Relaxed point defects in BaDyCuSe3 (Cmcm)

Each is one defect in a periodic cell, named by the atoms that it adds and removes. Nearby atoms may have rearranged, and its site needn't be the most stable one. Unless it was free, the lattice is the bulk crystal's, which may come from another functional.

One interstitial H atom (Ba10Cu10Dy10HSe30, charge +1), loosely relaxed in r2SCAN+rVV10:
61
Lattice="0 0 10.5631 -10.3467 -6.9546 0 10.3467 -6.9546 0" pbc="T T T"
Dy -6.251 -6.962 0.003
Dy 6.25 -6.962 0.002
H 0.071 -10.221 0.354
Se -4.153 -8.838 0.639
Se 4.152 -8.839 0.641
Se -2.057 -1.879 0.639
Se 2.058 -1.878 0.639
Se 0.004 -8.749 0.674
Se 0.001 -12.952 2.63
Cu -8.27 -7.407 2.64
Cu -4.13 -7.436 2.639
Cu 4.132 -7.436 2.639
Cu 8.273 -7.408 2.639
Se -2.045 -6.076 2.628
Se 2.05 -6.071 2.632
Se -6.194 -6.025 2.639
Se 6.197 -6.026 2.638
Ba -4.117 -3.544 2.647
Ba 0.001 -3.542 2.634
Ba 4.12 -3.543 2.648
Ba -2.118 -10.512 2.731
Ba 2.122 -10.512 2.745
Cu 0.006 -7.414 2.826
Se -2.066 -1.884 4.633
Se 2.066 -1.883 4.633
Se 0 -8.875 4.705
Se -4.15 -8.834 4.651
Se 4.152 -8.833 4.652
Dy -6.209 -6.967 5.278
Dy -2.082 -6.953 5.303
Dy 2.083 -6.953 5.305
Dy 6.212 -6.966 5.278
Dy 0 -0.021 5.26
Se -2.077 -12.05 5.9
Se 2.079 -12.049 5.9
Se -4.132 -5.083 5.917
Se 0.001 -5.091 5.923
Se 4.135 -5.083 5.917
Ba -0.001 -10.412 7.787
Ba -4.138 -10.37 7.891
Ba 4.139 -10.369 7.89
Se -6.212 -7.878 7.925
Se -2.067 -7.903 7.935
Se 2.068 -7.903 7.938
Se 6.211 -7.88 7.925
Cu -8.275 -6.486 7.924
Cu -4.126 -6.48 7.922
Cu 0.001 -6.505 7.924
Cu 4.127 -6.48 7.922
Cu 8.272 -6.487 7.924
Ba -2.059 -3.412 7.922
Ba 2.06 -3.412 7.922
Se 0 -0.922 7.915
Se -2.051 -12.003 9.916
Se 2.048 -12.001 9.917
Se -4.184 -5.048 9.916
Se 4.184 -5.048 9.916
Se -0.002 -5.147 9.956
Dy -2.215 -6.89 10.516
Dy 2.213 -6.887 10.52
Dy -0.001 -13.907 10.555

One interstitial H atom (Ba10Cu10Dy10HSe30, charge -1), loosely relaxed in r2SCAN+rVV10:
61
Lattice="0 0 10.5631 -10.3467 -6.9546 0 10.3467 -6.9546 0" pbc="T T T"
Dy -6.148 -6.955 0.013
Dy 6.151 -6.957 0.01
Dy 0 -0.014 0.01
Dy -1.826 -6.883 0.093
Dy 1.826 -6.883 0.095
Se 0 -9.108 0.585
Se -4.072 -8.791 0.639
Se 4.073 -8.79 0.64
Se -2.077 -1.872 0.643
Se 2.079 -1.869 0.645
H 0.002 -6.541 1.052
Se 0.001 -12.965 2.649
Ba -2.077 -10.479 2.639
Ba 2.073 -10.477 2.641
Cu -8.292 -7.415 2.641
Cu 0 -7.389 2.559
Cu 8.299 -7.419 2.64
Ba -0.003 -3.615 2.61
Ba -4.172 -3.503 2.607
Ba 4.177 -3.504 2.604
Cu -4.211 -7.432 2.667
Cu 4.217 -7.432 2.671
Se -6.237 -6.016 2.654
Se -2.207 -5.994 2.718
Se 2.207 -5.997 2.72
Se 6.241 -6.019 2.652
Se -0.001 -8.806 4.601
Se -2.061 -1.886 4.635
Se 2.059 -1.886 4.633
Se -4.151 -8.844 4.67
Se 4.15 -8.844 4.672
Dy -6.217 -6.962 5.29
Dy -2.081 -6.968 5.315
Dy 2.079 -6.968 5.317
Dy 6.216 -6.959 5.289
Dy 10.345 -6.954 5.286
Se -2.071 -12.034 5.933
Se 2.07 -12.036 5.932
Se -4.164 -5.083 5.92
Se 0.001 -5.094 5.882
Se 4.165 -5.081 5.922
Ba -2.099 -3.396 7.839
Ba 2.097 -3.396 7.845
Se -6.184 -7.889 7.932
Se 6.186 -7.89 7.931
Cu -8.26 -6.513 7.921
Cu -4.124 -6.481 7.922
Cu 0.001 -6.482 7.915
Cu 4.124 -6.481 7.922
Cu 8.26 -6.513 7.922
Se 0.001 -0.932 7.923
Ba -4.13 -10.381 7.979
Ba -0.002 -10.388 7.954
Ba 4.136 -10.383 7.976
Se -2.051 -7.874 7.973
Se 2.052 -7.876 7.974
Se -0.001 -4.825 9.712
Se -2.09 -12.07 9.927
Se 2.089 -12.071 9.926
Se -4.087 -5.09 9.933
Se 4.087 -5.093 9.933

One interstitial H atom (Ba10Cu10Dy10HSe30, atomic moments summing to 0.7 μB), loosely relaxed in r2SCAN+rVV10:
61
Lattice="0 0 10.5631 -10.3467 -6.9546 0 10.3467 -6.9546 0" pbc="T T T"
Dy -6.183 -6.957 0.009
Dy 6.183 -6.959 0.007
Dy -1.96 -6.921 0.047
Dy 1.961 -6.921 0.05
Dy 0.001 -0.012 0.011
Se 0.002 -9.029 0.598
Se -4.092 -8.81 0.638
Se 4.094 -8.812 0.639
Se -2.072 -1.878 0.644
Se 2.074 -1.876 0.644
H 0.001 -6.481 1.158
Cu 0.001 -7.337 2.476
Se 0 -12.974 2.648
Ba -2.077 -10.515 2.648
Ba 2.076 -10.517 2.65
Cu -8.28 -7.414 2.642
Cu 8.285 -7.416 2.642
Ba 0.001 -3.557 2.642
Ba -4.156 -3.498 2.627
Ba 4.155 -3.497 2.624
Cu -4.189 -7.435 2.66
Cu 4.194 -7.436 2.661
Se -6.218 -6.018 2.651
Se -2.174 -5.999 2.7
Se 2.177 -6.002 2.702
Se 6.22 -6.02 2.651
Se 0 -8.754 4.517
Se -2.068 -1.883 4.642
Se 2.066 -1.883 4.642
Se -4.142 -8.838 4.665
Se 4.14 -8.838 4.666
Dy -6.221 -6.959 5.291
Dy -2.093 -6.95 5.318
Dy 2.091 -6.951 5.32
Dy 6.219 -6.958 5.291
Dy 0 -0.002 5.286
Se -2.066 -12.027 5.928
Se 2.067 -12.026 5.927
Se -4.157 -5.079 5.923
Se 0.001 -5.09 5.913
Se 4.156 -5.079 5.923
Ba 0.001 -10.405 7.94
Se -6.189 -7.888 7.93
Se 6.19 -7.889 7.929
Cu -8.262 -6.505 7.92
Cu -4.123 -6.482 7.922
Cu 0 -6.504 7.92
Cu 4.123 -6.482 7.922
Cu 8.261 -6.506 7.921
Ba -2.095 -3.391 7.875
Ba 2.096 -3.388 7.877
Se 0 -0.93 7.928
Ba -4.138 -10.39 7.963
Ba 4.138 -10.391 7.962
Se -2.056 -7.896 7.952
Se 2.057 -7.896 7.953
Se 0 -4.939 9.792
Se -2.078 -12.056 9.929
Se 2.077 -12.056 9.929
Se -4.102 -5.095 9.935
Se 4.102 -5.096 9.935
